Relaxed surfaces of Ca5In3 (I4/mcm)

Miller indices refer to the conventional cell with roughly a = 8.5 Å, c = 14.7 Å. A slab's termination, or an adsorbate's site, needn't be the most stable one. Unless it was free, the lattice is the bulk crystal's, which may come from another functional.

A (103) slab (30 Ca and 18 In atoms, net moment 1.1 μB), relaxed in r2SCAN with the first 19 atoms held:
48
Lattice="8.3948 0 0 -4.1974 14.6435 0 0 0 27.9686" pbc="T T F"
Ca 6.936 1.661 11.795
In 4.197 13.147 11.842
Ca 2.738 9.991 11.889
Ca 2.738 0.56 12.448
In -1.011 4.891 12.397
Ca 4.197 4.021 12.913
In 1.011 3.151 13.429
Ca 5.656 7.482 13.378
Ca 1.459 12.695 13.937
Ca 1.459 6.381 14.031
In 0 9.538 13.984
In 5.209 1.281 14.539
Ca -2.738 11.595 14.591
Ca 0 0.412 15.056
Ca 6.936 3.872 15.52
In -1.011 14.186 15.572
In 4.197 5.929 16.127
Ca 2.738 9.085 16.08
Ca 2.738 2.772 16.174
Ca -1.369 8.878 7.604
In -1.117 12.09 8.075
Ca 2.685 7.824 8.327
Ca 4.186 11.317 8.791
In 1.049 10.464 8.947
Ca 1.62 0.093 9.165
Ca 5.604 5.151 9.74
Ca 1.282 13.625 9.833
In 4.129 2.107 10.019
In 5.262 8.448 10.11
Ca 1.531 4.17 10.317
Ca -0.005 7.723 10.911
In 3.149 6.744 11.273
Ca -1.432 11.071 11.263
Ca -1.44 8.012 16.702
In 3.202 12.354 16.738
Ca 0.006 11.337 17.043
Ca 5.758 0.329 17.686
In -0.031 2.39 17.909
In 5.239 10.664 17.916
Ca 1.315 5.445 18.133
Ca -2.759 14.049 18.313
Ca 5.831 4.362 18.813
In 1.058 8.586 19
Ca 4.207 7.768 19.195
Ca 2.654 11.259 19.752
In -0.041 13.047 19.752
In -1.09 7 19.904
Ca -1.36 10.192 20.451
